Relaxed structures from a DFT study of the etch step (*N)2(*NH)SiF + H2O(g) + H2O(g) → (*N)2SiF(OH)···*NH2 + H2O(g) (H2O adding across the Si-N back bond (to *NH), with a second H2O as the proton's relay) on β-Si3N4(0001) with 6.0 NH2 and 6.0 NH per nm²

They can include metastable forms and reference structures, such as a clean host or a free molecule. Learned potentials proposed many of the starting structures, and made any amorphous part.

A slab (FH47N68O2Si45), relaxed in r2SCAN+rVV10 with the first 60 atoms held:
163
Lattice="13.1581 0 0 -6.5791 11.3953 0 0 0 25" pbc="T T F"
H 10.907 0.976 6
H 6.859 1.361 6
H 1.971 1.461 6
H 4.328 4.775 6
H 0.28 5.159 6
H 8.55 5.26 6
H -2.251 8.573 6
H 6.859 8.958 6
H 1.971 9.058 6
H 4.546 1.866 6.36
H -0.657 2.727 6.36
H 9.269 3.005 6.359
H -2.033 5.664 6.36
H 5.922 6.525 6.36
H 2.689 6.803 6.359
H 4.546 9.463 6.36
H -0.657 10.323 6.36
H -3.89 10.602 6.359
N 8.772 0 7.197
Si 10.487 0.212 7.197
Si 7.731 1.379 7.197
Si 1.52 2.207 7.197
N -0.203 2.392 7.197
N 4.609 2.426 7.197
N 8.752 2.779 7.197
N 2.193 3.798 7.197
Si 3.908 4.011 7.197
Si 1.152 5.177 7.197
Si 8.099 6.006 7.197
N -1.97 6.225 7.197
N 6.376 6.191 7.197
N 2.173 6.577 7.197
N -4.386 7.597 7.197
Si -2.672 7.809 7.197
Si 7.731 8.975 7.197
Si 1.52 9.804 7.197
N -0.203 9.989 7.197
N 4.609 10.023 7.197
N -4.406 10.375 7.197
N 4.386 0 8.649
N 10.985 1.02 8.649
N 1.97 1.372 8.649
N 6.783 1.406 8.649
Si 5.059 1.591 8.649
Si -1.152 2.42 8.649
Si 9.251 3.586 8.649
N -2.193 3.799 8.649
N 4.406 4.818 8.649
N 0.203 5.205 8.649
N 8.549 5.171 8.649
Si -1.52 5.389 8.649
Si 5.427 6.218 8.649
Si 2.672 7.384 8.649
N 4.386 7.597 8.649
N -2.173 8.617 8.649
N 1.97 8.969 8.649
N 6.782 9.003 8.649
Si 5.059 9.188 8.649
Si -1.152 10.017 8.649
Si -3.908 11.183 8.649
N 8.77 0.001 10.127
Si 10.49 0.199 10.102
Si 7.738 1.391 10.102
Si 1.511 2.218 10.085
N -0.217 2.391 10.1
N 4.617 2.415 10.096
N 8.762 2.793 10.096
N 2.193 3.805 10.12
Si 3.915 4.002 10.104
Si 1.158 5.193 10.101
Si 8.084 6.006 10.102
N -1.96 6.209 10.097
N 6.359 6.186 10.097
N 2.178 6.595 10.096
N -4.385 7.595 10.127
Si -2.665 7.796 10.103
Si 7.737 8.983 10.102
Si 1.505 9.806 10.101
N -0.22 9.989 10.095
N 4.617 10.01 10.095
N -4.401 10.388 10.094
N 1.983 1.392 11.527
N 10.979 1.003 11.558
N 6.794 1.418 11.556
Si 5.074 1.587 11.555
Si -1.165 2.397 11.56
Si 9.248 3.603 11.558
N 4.404 4.8 11.561
N 0.217 5.213 11.558
N 8.537 5.177 11.556
Si -1.504 5.387 11.561
Si 5.415 6.203 11.561
Si 2.668 7.406 11.556
N -2.171 8.602 11.555
N 1.954 8.978 11.556
N 6.794 9.005 11.552
Si 5.078 9.184 11.557
Si -1.165 10.004 11.558
Si -3.912 11.195 11.553
N 4.386 0.001 11.652
N -2.186 3.794 11.665
N 4.386 7.597 11.65
N -0.139 2.355 12.941
N 4.561 2.461 12.935
N 8.746 2.73 12.939
N 6.422 6.207 12.941
N -2.022 6.257 12.938
N 2.166 6.539 12.939
N -0.156 10.011 12.937
N 4.572 10.055 12.938
N -4.441 10.345 12.928
Si 10.477 0.225 13.027
Si 7.722 1.364 13.018
Si 1.551 2.232 12.953
Si 3.9 4.036 13.038
Si 1.152 5.174 13.021
Si 8.117 6.012 13.019
Si -2.688 7.836 13.024
Si 7.716 8.969 13.023
Si 1.539 9.806 13.022
N 8.769 0.003 13.18
N 2.186 3.8 13.16
N -4.391 7.604 13.178
H 9.496 2.7 13.628
H -2.456 5.631 13.617
H 2.915 6.503 13.63
H 6.077 6.876 13.63
H 4.185 9.422 13.636
H -0.515 10.659 13.635
H 4.332 1.839 13.701
H -3.801 10.445 13.709
H -0.577 2.773 13.752
F 2.043 1.393 14.245
N 10.893 1.117 14.448
N 6.73 1.31 14.437
N 4.305 4.914 14.448
N 8.691 5.184 14.426
N -2.238 8.719 14.436
N 6.722 8.884 14.434
N 2.1 8.983 14.432
N 0.272 5.278 14.516
H -0.464 5.977 14.483
H 6.161 2.12 14.64
H 8.363 4.241 14.575
H 5.264 5.149 14.644
H 1.786 8.038 14.596
H -1.257 8.896 14.593
H 6.095 9.659 14.598
H 11.852 1.209 14.749
H -0.118 4.413 14.878
H 10.305 0.92 15.246
H 7.22 1.006 15.267
H 3.743 4.763 15.278
H 8.639 5.728 15.277
H -2.702 8.427 15.284
H 7.233 8.655 15.276
H 2.09 9.532 15.28
H 0.954 2.002 15.739
H 1.432 5.211 15.887
O 0.315 2.603 16.14
H 0.88 3.287 16.539
O 2.006 4.846 16.614
H 1.963 5.484 17.33

A slab (FH47N68O2Si45), relaxed in r2SCAN+rVV10 with the first 60 atoms held:
163
Lattice="13.1581 0 0 -6.5791 11.3953 0 0 0 25" pbc="T T F"
H 10.907 0.976 6
H 6.859 1.361 6
H 1.971 1.461 6
H 4.328 4.775 6
H 0.28 5.159 6
H 8.55 5.26 6
H -2.251 8.573 6
H 6.859 8.958 6
H 1.971 9.058 6
H 4.546 1.866 6.36
H -0.657 2.727 6.36
H 9.269 3.005 6.359
H -2.033 5.664 6.36
H 5.922 6.525 6.36
H 2.689 6.803 6.359
H 4.546 9.463 6.36
H -0.657 10.323 6.36
H -3.89 10.602 6.359
N 8.772 0 7.197
Si 10.487 0.212 7.197
Si 7.731 1.379 7.197
Si 1.52 2.207 7.197
N -0.203 2.392 7.197
N 4.609 2.426 7.197
N 8.752 2.779 7.197
N 2.193 3.798 7.197
Si 3.908 4.011 7.197
Si 1.152 5.177 7.197
Si 8.099 6.006 7.197
N -1.97 6.225 7.197
N 6.376 6.191 7.197
N 2.173 6.577 7.197
N -4.386 7.597 7.197
Si -2.672 7.809 7.197
Si 7.731 8.975 7.197
Si 1.52 9.804 7.197
N -0.203 9.989 7.197
N 4.609 10.023 7.197
N -4.406 10.375 7.197
N 4.386 0 8.649
N 10.985 1.02 8.649
N 1.97 1.372 8.649
N 6.783 1.406 8.649
Si 5.059 1.591 8.649
Si -1.152 2.42 8.649
Si 9.251 3.586 8.649
N -2.193 3.799 8.649
N 4.406 4.818 8.649
N 0.203 5.205 8.649
N 8.549 5.171 8.649
Si -1.52 5.389 8.649
Si 5.427 6.218 8.649
Si 2.672 7.384 8.649
N 4.386 7.597 8.649
N -2.173 8.617 8.649
N 1.97 8.969 8.649
N 6.782 9.003 8.649
Si 5.059 9.188 8.649
Si -1.152 10.017 8.649
Si -3.908 11.183 8.649
N 8.77 0 10.127
Si 10.49 0.2 10.101
Si 7.739 1.39 10.101
Si 1.51 2.216 10.087
N -0.218 2.39 10.101
N 4.616 2.415 10.095
N 8.763 2.793 10.097
N 2.192 3.805 10.125
Si 3.915 4.002 10.102
Si 1.158 5.194 10.101
Si 8.086 6.005 10.103
N -1.961 6.209 10.097
N 6.36 6.185 10.095
N 2.18 6.593 10.095
N -4.385 7.594 10.124
Si -2.665 7.796 10.103
Si 7.738 8.982 10.102
Si 1.504 9.805 10.102
N -0.221 9.989 10.096
N 4.619 10.011 10.094
N -4.401 10.389 10.095
N 1.981 1.393 11.531
N 10.978 1.004 11.558
N 6.791 1.419 11.553
Si 5.072 1.584 11.552
Si -1.162 2.396 11.565
Si 9.248 3.603 11.559
N 4.408 4.801 11.559
N 0.214 5.214 11.559
N 8.537 5.177 11.556
Si -1.508 5.387 11.562
Si 5.419 6.206 11.559
Si 2.674 7.406 11.553
N 4.391 7.598 11.645
N -2.174 8.602 11.555
N 1.952 8.973 11.554
N 6.797 9.004 11.553
Si 5.082 9.184 11.555
Si -1.167 10.002 11.558
Si -3.914 11.195 11.555
N 4.384 -0.001 11.651
N -2.186 3.793 11.67
N 4.556 2.456 12.933
N 8.744 2.723 12.935
N 6.422 6.21 12.943
N -2.012 6.262 12.94
N 2.185 6.527 12.933
N -0.16 10.004 12.937
N 4.573 10.054 12.932
N -4.444 10.349 12.931
Si 10.468 0.218 13.018
Si 7.717 1.359 13.016
Si 1.549 2.233 12.959
N -0.14 2.359 12.95
Si 3.899 4.031 13.026
Si 1.148 5.176 13.013
Si 8.12 6.012 13.023
Si -2.687 7.837 13.027
Si 7.716 8.97 13.028
Si 1.535 9.8 13.02
N 2.187 3.805 13.174
N -4.39 7.604 13.175
N 2.182 11.392 13.165
H 9.475 2.716 13.64
H -2.421 5.634 13.632
H 2.936 6.49 13.62
H 6.085 6.893 13.623
H 4.215 9.423 13.646
H -0.519 10.647 13.64
H 4.316 1.83 13.693
H -0.529 2.9 13.714
H -3.806 10.452 13.714
F 2.062 1.413 14.253
N 6.732 1.308 14.438
N 4.327 4.916 14.441
N 8.692 5.184 14.422
N -2.244 8.719 14.439
N 6.727 8.886 14.44
N 2.1 8.98 14.429
N 10.89 1.065 14.474
N 0.173 5.194 14.46
H -0.428 6.011 14.514
H 6.163 2.118 14.636
H 8.375 4.245 14.605
H 5.301 5.147 14.578
H 1.795 8.032 14.587
H -1.266 8.897 14.613
H 6.146 9.687 14.645
H 11.853 0.964 14.796
H 10.302 0.731 15.231
H 7.235 1.024 15.268
H 3.896 4.592 15.295
H 0.766 5.155 15.284
H 8.752 5.727 15.271
H -2.731 8.456 15.283
H 7.237 8.612 15.27
H 2.092 9.521 15.281
H 11.162 2.83 15.384
H -1.044 4.051 15.381
H 0.866 1.163 15.802
O -1.51 3.43 15.977
O 0.072 1.078 16.34
H -0.298 1.978 16.39

A slab (FH47N68O2Si45), relaxed in r2SCAN+rVV10 with the first 60 atoms held:
163
Lattice="13.1581 0 0 -6.5791 11.3953 0 0 0 25" pbc="T T F"
H 10.907 0.976 6
H 6.859 1.361 6
H 1.971 1.461 6
H 4.328 4.775 6
H 0.28 5.159 6
H 8.55 5.26 6
H -2.251 8.573 6
H 6.859 8.958 6
H 1.971 9.058 6
H 4.546 1.866 6.36
H -0.657 2.727 6.36
H 9.269 3.005 6.359
H -2.033 5.664 6.36
H 5.922 6.525 6.36
H 2.689 6.803 6.359
H 4.546 9.463 6.36
H -0.657 10.323 6.36
H -3.89 10.602 6.359
N 8.772 0 7.197
Si 10.487 0.212 7.197
Si 7.731 1.379 7.197
Si 1.52 2.207 7.197
N -0.203 2.392 7.197
N 4.609 2.426 7.197
N 8.752 2.779 7.197
N 2.193 3.798 7.197
Si 3.908 4.011 7.197
Si 1.152 5.177 7.197
Si 8.099 6.006 7.197
N -1.97 6.225 7.197
N 6.376 6.191 7.197
N 2.173 6.577 7.197
N -4.386 7.597 7.197
Si -2.672 7.809 7.197
Si 7.731 8.975 7.197
Si 1.52 9.804 7.197
N -0.203 9.989 7.197
N 4.609 10.023 7.197
N -4.406 10.375 7.197
N 4.386 0 8.649
N 10.985 1.02 8.649
N 1.97 1.372 8.649
N 6.783 1.406 8.649
Si 5.059 1.591 8.649
Si -1.152 2.42 8.649
Si 9.251 3.586 8.649
N -2.193 3.799 8.649
N 4.406 4.818 8.649
N 0.203 5.205 8.649
N 8.549 5.171 8.649
Si -1.52 5.389 8.649
Si 5.427 6.218 8.649
Si 2.672 7.384 8.649
N 4.386 7.597 8.649
N -2.173 8.617 8.649
N 1.97 8.969 8.649
N 6.782 9.003 8.649
Si 5.059 9.188 8.649
Si -1.152 10.017 8.649
Si -3.908 11.183 8.649
N 8.771 0 10.126
Si 10.491 0.2 10.102
Si 7.739 1.391 10.102
Si 1.509 2.216 10.087
N -0.218 2.39 10.101
N 4.615 2.415 10.095
N 8.763 2.793 10.097
N 2.192 3.805 10.125
Si 3.915 4.002 10.102
Si 1.158 5.193 10.101
Si 8.086 6.005 10.103
N -1.961 6.209 10.097
N 6.36 6.185 10.095
N 2.179 6.593 10.095
N -4.385 7.595 10.125
Si -2.666 7.796 10.103
Si 7.738 8.983 10.103
Si 1.504 9.805 10.102
N -0.221 9.989 10.095
N 4.619 10.012 10.094
N -4.401 10.389 10.095
N 1.98 1.393 11.532
N 10.979 1.004 11.558
N 6.791 1.418 11.553
Si 5.073 1.584 11.552
Si -1.162 2.396 11.565
Si 9.248 3.603 11.56
N 4.408 4.801 11.559
N 0.214 5.214 11.559
N 8.537 5.177 11.557
Si -1.508 5.387 11.562
Si 5.42 6.207 11.559
Si 2.674 7.406 11.552
N 4.391 7.598 11.644
N -2.174 8.601 11.554
N 1.952 8.973 11.554
N 6.797 9.005 11.553
Si 5.082 9.184 11.555
Si -1.167 10.002 11.558
Si -3.914 11.195 11.555
N 4.384 -0.001 11.651
N -2.186 3.793 11.67
N -0.14 2.361 12.95
N 4.556 2.456 12.933
N 8.742 2.723 12.935
N 6.422 6.211 12.943
N -2.011 6.262 12.94
N 2.186 6.527 12.932
N -0.16 10.005 12.937
N 4.572 10.054 12.932
N -4.443 10.349 12.932
Si 10.468 0.218 13.018
Si 7.717 1.359 13.016
Si 1.549 2.233 12.959
Si 3.899 4.032 13.026
Si 1.148 5.176 13.012
Si 8.12 6.012 13.024
Si -2.687 7.837 13.027
Si 7.717 8.97 13.028
Si 1.535 9.8 13.02
N 2.188 3.806 13.174
N -4.389 7.604 13.176
N 2.182 11.392 13.167
H 9.473 2.718 13.642
H -2.42 5.634 13.632
H 2.939 6.487 13.618
H 6.086 6.894 13.622
H 4.209 9.422 13.644
H -0.52 10.648 13.638
H 4.317 1.83 13.693
H -0.526 2.911 13.71
H -3.805 10.451 13.714
F 2.061 1.414 14.253
N 6.728 1.306 14.436
N 4.327 4.917 14.44
N 8.692 5.184 14.422
N -2.241 8.718 14.439
N 6.725 8.885 14.439
N 2.099 8.979 14.428
N 10.893 1.066 14.473
N 0.175 5.194 14.46
H -0.425 6.012 14.516
H 6.161 2.117 14.637
H 8.374 4.245 14.604
H 5.3 5.149 14.578
H 1.799 8.028 14.581
H -1.263 8.896 14.609
H 6.138 9.684 14.637
H 11.859 0.971 14.788
H 10.311 0.73 15.235
H 7.218 1.004 15.267
H 3.895 4.596 15.295
H 0.767 5.151 15.283
H 8.75 5.726 15.272
H -2.724 8.452 15.285
H 7.235 8.622 15.272
H 2.085 9.516 15.283
H 11.159 2.838 15.381
H -1.048 4.057 15.384
H 0.869 1.196 15.813
O -1.522 3.441 15.978
O 0.076 1.103 16.351
H -0.308 1.997 16.397

A slab (FH47N68O2Si45), relaxed in r2SCAN+rVV10 with the first 60 atoms held:
163
Lattice="13.1581 0 0 -6.5791 11.3953 0 0 0 25" pbc="T T F"
H 10.907 0.976 6
H 6.859 1.361 6
H 1.971 1.461 6
H 4.328 4.775 6
H 0.28 5.159 6
H 8.55 5.26 6
H -2.251 8.573 6
H 6.859 8.958 6
H 1.971 9.058 6
H 4.546 1.866 6.36
H -0.657 2.727 6.36
H 9.269 3.005 6.359
H -2.033 5.664 6.36
H 5.922 6.525 6.36
H 2.689 6.803 6.359
H 4.546 9.463 6.36
H -0.657 10.323 6.36
H -3.89 10.602 6.359
N 8.772 0 7.197
Si 10.487 0.212 7.197
Si 7.731 1.379 7.197
Si 1.52 2.207 7.197
N -0.203 2.392 7.197
N 4.609 2.426 7.197
N 8.752 2.779 7.197
N 2.193 3.798 7.197
Si 3.908 4.011 7.197
Si 1.152 5.177 7.197
Si 8.099 6.006 7.197
N -1.97 6.225 7.197
N 6.376 6.191 7.197
N 2.173 6.577 7.197
N -4.386 7.597 7.197
Si -2.672 7.809 7.197
Si 7.731 8.975 7.197
Si 1.52 9.804 7.197
N -0.203 9.989 7.197
N 4.609 10.023 7.197
N -4.406 10.375 7.197
N 4.386 0 8.649
N 10.985 1.02 8.649
N 1.97 1.372 8.649
N 6.783 1.406 8.649
Si 5.059 1.591 8.649
Si -1.152 2.42 8.649
Si 9.251 3.586 8.649
N -2.193 3.799 8.649
N 4.406 4.818 8.649
N 0.203 5.205 8.649
N 8.549 5.171 8.649
Si -1.52 5.389 8.649
Si 5.427 6.218 8.649
Si 2.672 7.384 8.649
N 4.386 7.597 8.649
N -2.173 8.617 8.649
N 1.97 8.969 8.649
N 6.782 9.003 8.649
Si 5.059 9.188 8.649
Si -1.152 10.017 8.649
Si -3.908 11.183 8.649
N 8.773 0.001 10.127
Si 10.494 0.2 10.104
Si 7.741 1.392 10.101
Si 1.507 2.216 10.084
N -0.219 2.39 10.1
N 4.618 2.416 10.094
N 8.763 2.794 10.098
N 2.19 3.803 10.117
Si 3.91 4 10.098
Si 1.156 5.193 10.104
Si 8.088 6.006 10.102
N -1.962 6.209 10.098
N 6.361 6.189 10.096
N 2.179 6.593 10.095
N 8.77 7.597 10.129
Si -2.666 7.796 10.103
Si 7.735 8.986 10.105
Si 1.505 9.807 10.101
N -0.22 9.989 10.096
N 4.617 10.008 10.096
N -4.401 10.388 10.093
N 1.98 1.39 11.524
Si 5.411 6.204 11.549
N 10.99 0.998 11.561
N 6.795 1.416 11.553
Si 5.077 1.587 11.552
Si -1.156 2.398 11.569
Si 9.252 3.602 11.562
N 4.4 4.805 11.551
N 0.217 5.215 11.559
N 8.541 5.18 11.558
Si -1.5 5.388 11.565
Si 2.66 7.401 11.558
N -2.178 8.603 11.555
N 1.953 8.977 11.554
N 6.792 9.014 11.562
Si 5.073 9.183 11.559
Si -1.168 10.002 11.557
Si -3.911 11.198 11.55
N 4.386 0.002 11.653
N -2.183 3.793 11.669
N 4.383 7.595 11.656
N 4.573 2.468 12.931
N 8.744 2.731 12.942
N 6.424 6.189 12.929
N -2.01 6.268 12.94
N 2.152 6.534 12.939
N -0.162 10.004 12.939
N 4.548 10.04 12.948
N -4.432 10.347 12.93
Si 10.475 0.23 13.03
Si 7.722 1.362 13.016
Si 1.555 2.237 12.952
N -0.134 2.359 12.953
Si 3.894 4.034 13.017
Si 1.131 5.168 13.039
Si 8.124 6.01 13.022
Si -2.686 7.837 13.029
Si 7.726 8.973 13.03
Si 1.53 9.805 13.017
N 2.192 3.806 13.149
N 8.764 7.604 13.184
N 2.187 11.393 13.174
H 9.503 2.675 13.622
H -2.397 5.636 13.638
H 2.88 6.53 13.65
H 4.055 9.412 13.585
H -0.522 10.65 13.638
H 4.311 1.843 13.683
H -0.5 2.953 13.693
H 5.987 6.71 13.678
H -3.738 10.388 13.672
F 2.13 1.42 14.219
N 10.867 1.134 14.439
N 6.728 1.299 14.434
N 4.327 4.909 14.445
N 8.671 5.192 14.437
N -2.263 8.736 14.436
N 2.1 8.978 14.426
H 5.911 9.511 14.422
N 0.207 5.096 14.469
N 6.813 9.055 14.505
H 6.145 2.099 14.631
H 8.384 4.238 14.597
H 1.753 8.044 14.594
H -1.289 8.898 14.642
H 11.815 1.351 14.714
H 5.308 4.973 14.672
H -0.528 5.745 14.69
H 6.75 8.221 15.071
H 0.406 4.419 15.189
H 10.321 0.879 15.25
H 7.22 1.003 15.266
H 3.784 4.646 15.257
H 8.701 5.736 15.287
H -2.799 8.536 15.268
H 2.076 9.533 15.271
H 1.886 0.152 15.614
H -5.685 10.403 15.679
O 0.043 2.229 16.194
O -5.308 11.128 16.227
H 0.427 1.327 16.265
H -0.464 2.339 17.001

A slab (FH45N68OSi45), relaxed in r2SCAN+rVV10 with the first 60 atoms held:
160
Lattice="13.1581 0 0 -6.5791 11.3953 0 0 0 25" pbc="T T F"
H 10.907 0.976 6
H 6.859 1.361 6
H 1.971 1.461 6
H 4.328 4.775 6
H 0.28 5.159 6
H 8.55 5.26 6
H -2.251 8.573 6
H 6.859 8.958 6
H 1.971 9.058 6
H 4.546 1.866 6.36
H -0.657 2.727 6.36
H 9.269 3.005 6.359
H -2.033 5.664 6.36
H 5.922 6.525 6.36
H 2.689 6.803 6.359
H 4.546 9.463 6.36
H -0.657 10.323 6.36
H -3.89 10.602 6.359
N 8.772 0 7.197
Si 10.487 0.212 7.197
Si 7.731 1.379 7.197
Si 1.52 2.207 7.197
N -0.203 2.392 7.197
N 4.609 2.426 7.197
N 8.752 2.779 7.197
N 2.193 3.798 7.197
Si 3.908 4.011 7.197
Si 1.152 5.177 7.197
Si 8.099 6.006 7.197
N -1.97 6.225 7.197
N 6.376 6.191 7.197
N 2.173 6.577 7.197
N -4.386 7.597 7.197
Si -2.672 7.809 7.197
Si 7.731 8.975 7.197
Si 1.52 9.804 7.197
N -0.203 9.989 7.197
N 4.609 10.023 7.197
N -4.406 10.375 7.197
N 4.386 0 8.649
N 10.985 1.02 8.649
N 1.97 1.372 8.649
N 6.783 1.406 8.649
Si 5.059 1.591 8.649
Si -1.152 2.42 8.649
Si 9.251 3.586 8.649
N -2.193 3.799 8.649
N 4.406 4.818 8.649
N 0.203 5.205 8.649
N 8.549 5.171 8.649
Si -1.52 5.389 8.649
Si 5.427 6.218 8.649
Si 2.672 7.384 8.649
N 4.386 7.597 8.649
N -2.173 8.617 8.649
N 1.97 8.969 8.649
N 6.782 9.003 8.649
Si 5.059 9.188 8.649
Si -1.152 10.017 8.649
Si -3.908 11.183 8.649
Si 10.501 0.191 10.101
Si 7.75 1.37 10.09
Si 1.509 2.188 10.146
N -0.219 2.404 10.084
N 4.628 2.424 10.092
N 8.76 2.784 10.091
N 2.192 3.782 10.132
Si 3.907 4.003 10.1
Si 1.162 5.171 10.099
Si 8.081 6.016 10.096
N -1.946 6.226 10.092
N 6.356 6.189 10.095
N 2.171 6.585 10.093
N -4.383 7.599 10.119
Si -2.664 7.808 10.106
Si 7.743 8.99 10.101
Si 1.503 9.796 10.104
N -0.221 9.99 10.097
N 4.627 10.008 10.098
N -4.392 10.393 10.107
N 2.208 11.381 10.119
N 6.825 1.371 11.538
Si 5.115 1.611 11.545
Si -1.218 2.44 11.475
Si 9.223 3.619 11.538
N 4.358 4.835 11.543
N 8.521 5.187 11.549
Si -1.494 5.402 11.547
N 11.001 1 11.565
N 1.892 1.362 11.627
N 10.939 3.825 11.612
N 0.224 5.159 11.56
Si 5.404 6.204 11.554
Si 2.661 7.385 11.558
N -2.179 8.614 11.56
N 1.946 8.961 11.558
N 6.797 8.986 11.55
Si 5.084 9.172 11.553
Si -1.173 10.022 11.561
Si -3.913 11.214 11.576
N 4.392 0.032 11.654
N 4.379 7.597 11.653
N -0.228 2.508 12.919
N 4.8 2.585 12.908
N 8.735 2.735 12.917
N 6.408 6.194 12.941
N -1.999 6.267 12.923
N 2.171 6.488 12.935
N -0.158 10.019 12.942
N 4.594 10.044 12.937
N -4.437 10.315 12.935
Si 10.479 0.197 13.032
Si 7.734 1.357 13.009
Si 3.909 4.028 13.018
Si 1.181 5.102 13.018
Si 8.104 6.009 13.015
Si -2.687 7.829 13.035
Si 7.716 8.948 13.022
Si 1.537 9.799 13.018
N 2.203 3.711 13.227
N 8.767 7.59 13.163
N 2.199 11.391 13.156
Si 1.608 2.058 13.262
H -0.396 3.401 13.414
H -0.73 1.879 13.559
H -2.345 5.638 13.642
H 2.919 6.47 13.628
H 6.06 6.857 13.631
H 4.198 9.411 13.631
H -0.502 10.683 13.633
H 4.564 1.959 13.667
H 9.29 2.988 13.724
H -4 10.646 13.781
F 2.958 1.266 13.957
N 4.291 4.943 14.438
N 0.134 5.012 14.39
N 8.65 5.177 14.44
N 6.738 8.865 14.443
N 2.111 8.974 14.418
N 11.034 0.928 14.485
N 6.799 1.298 14.464
N -2.174 8.502 14.532
H 5.261 5.146 14.626
H -0.489 5.781 14.589
H 1.784 8.036 14.595
H -1.226 8.852 14.552
H 6.098 9.621 14.635
O 0.834 1.522 14.719
H 6.252 2.104 14.726
H 8.118 4.369 14.73
H 11.945 0.764 14.893
H -2.788 9.151 15
H 10.465 1.526 15.059
H 0.537 4.614 15.226
H 8.8 5.798 15.224
H 7.289 0.91 15.258
H 1.487 1.118 15.293
H 3.797 4.652 15.269
H 7.226 8.567 15.275
H 2.152 9.525 15.263

A slab (FH45N68OSi45), relaxed in r2SCAN+rVV10 with the first 60 atoms held:
160
Lattice="13.1581 0 0 -6.5791 11.3953 0 0 0 25" pbc="T T F"
H 10.907 0.976 6
H 6.859 1.361 6
H 1.971 1.461 6
H 4.328 4.775 6
H 0.28 5.159 6
H 8.55 5.26 6
H -2.251 8.573 6
H 6.859 8.958 6
H 1.971 9.058 6
H 4.546 1.866 6.36
H -0.657 2.727 6.36
H 9.269 3.005 6.359
H -2.033 5.664 6.36
H 5.922 6.525 6.36
H 2.689 6.803 6.359
H 4.546 9.463 6.36
H -0.657 10.323 6.36
H -3.89 10.602 6.359
N 8.772 0 7.197
Si 10.487 0.212 7.197
Si 7.731 1.379 7.197
Si 1.52 2.207 7.197
N -0.203 2.392 7.197
N 4.609 2.426 7.197
N 8.752 2.779 7.197
N 2.193 3.798 7.197
Si 3.908 4.011 7.197
Si 1.152 5.177 7.197
Si 8.099 6.006 7.197
N -1.97 6.225 7.197
N 6.376 6.191 7.197
N 2.173 6.577 7.197
N -4.386 7.597 7.197
Si -2.672 7.809 7.197
Si 7.731 8.975 7.197
Si 1.52 9.804 7.197
N -0.203 9.989 7.197
N 4.609 10.023 7.197
N -4.406 10.375 7.197
N 4.386 0 8.649
N 10.985 1.02 8.649
N 1.97 1.372 8.649
N 6.783 1.406 8.649
Si 5.059 1.591 8.649
Si -1.152 2.42 8.649
Si 9.251 3.586 8.649
N -2.193 3.799 8.649
N 4.406 4.818 8.649
N 0.203 5.205 8.649
N 8.549 5.171 8.649
Si -1.52 5.389 8.649
Si 5.427 6.218 8.649
Si 2.672 7.384 8.649
N 4.386 7.597 8.649
N -2.173 8.617 8.649
N 1.97 8.969 8.649
N 6.782 9.003 8.649
Si 5.059 9.188 8.649
Si -1.152 10.017 8.649
Si -3.908 11.183 8.649
Si 10.503 0.19 10.102
Si 7.751 1.37 10.09
Si 1.507 2.186 10.146
N -0.221 2.405 10.085
N 4.628 2.424 10.091
N 8.759 2.784 10.089
N 2.19 3.781 10.134
Si 3.906 4.003 10.101
Si 1.161 5.172 10.099
Si 8.078 6.014 10.098
N -1.947 6.224 10.092
N 6.354 6.188 10.096
N 2.17 6.585 10.091
N -4.384 7.598 10.126
Si -2.664 7.806 10.104
Si 7.744 8.993 10.102
Si 1.504 9.795 10.105
N -0.219 9.991 10.096
N 4.628 10.007 10.097
N -4.391 10.392 10.102
N 2.209 11.381 10.124
N 6.826 1.375 11.539
Si 5.114 1.611 11.545
Si -1.218 2.441 11.478
Si 9.22 3.614 11.539
N 4.356 4.832 11.546
Si -1.497 5.401 11.549
N 11.007 0.997 11.569
N 1.884 1.352 11.622
N 10.935 3.824 11.61
N 0.221 5.166 11.562
N 8.513 5.18 11.552
Si 5.402 6.201 11.555
Si 2.663 7.383 11.557
N 4.38 7.596 11.648
N -2.172 8.612 11.557
N 1.945 8.958 11.559
N 6.8 8.997 11.554
Si 5.086 9.17 11.552
Si -1.171 10.025 11.558
Si -3.915 11.209 11.578
N 4.391 0.032 11.651
N -0.23 2.53 12.921
N 4.802 2.583 12.907
N 8.752 2.722 12.92
N 6.405 6.204 12.94
N -2.016 6.259 12.929
N 2.179 6.48 12.933
N -0.16 10.014 12.94
N 4.584 10.037 12.934
N -4.413 10.305 12.936
Si 10.476 0.191 13.029
Si 7.733 1.352 13.01
Si 3.903 4.02 13.02
Si 1.185 5.097 13.017
Si 8.099 6.005 13.018
Si -2.688 7.835 13.021
Si 7.724 8.953 13.024
Si 1.532 9.793 13.019
N 2.196 3.699 13.232
N 8.768 7.584 13.185
N 2.197 11.384 13.17
Si 1.603 2.034 13.259
H -0.384 3.439 13.391
H -0.74 1.939 13.583
H -2.43 5.624 13.61
H 2.934 6.454 13.62
H 6.061 6.876 13.626
H 4.191 9.403 13.628
H -0.52 10.659 13.641
H 4.558 1.954 13.662
H 9.444 2.816 13.655
H -3.757 10.397 13.704
F 2.961 1.29 13.965
N 4.289 4.939 14.436
N 0.132 5.021 14.384
N 8.655 5.159 14.428
N -2.234 8.701 14.443
N 6.724 8.867 14.435
N 2.1 8.96 14.418
N 10.997 0.992 14.467
N 6.792 1.295 14.46
H -0.526 5.769 14.541
H 8.242 4.254 14.602
H 5.262 5.141 14.612
H 1.792 8.011 14.571
H -1.249 8.873 14.587
H 6.1 9.644 14.599
O 0.802 1.393 14.652
H 6.242 2.099 14.723
H 11.906 0.814 14.88
H 1.442 0.907 15.177
H 10.312 1.213 15.171
H 0.522 4.646 15.235
H 7.264 0.892 15.256
H 3.811 4.632 15.271
H 8.628 5.727 15.265
H -2.677 8.376 15.291
H 7.237 8.639 15.276
H 2.116 9.495 15.274
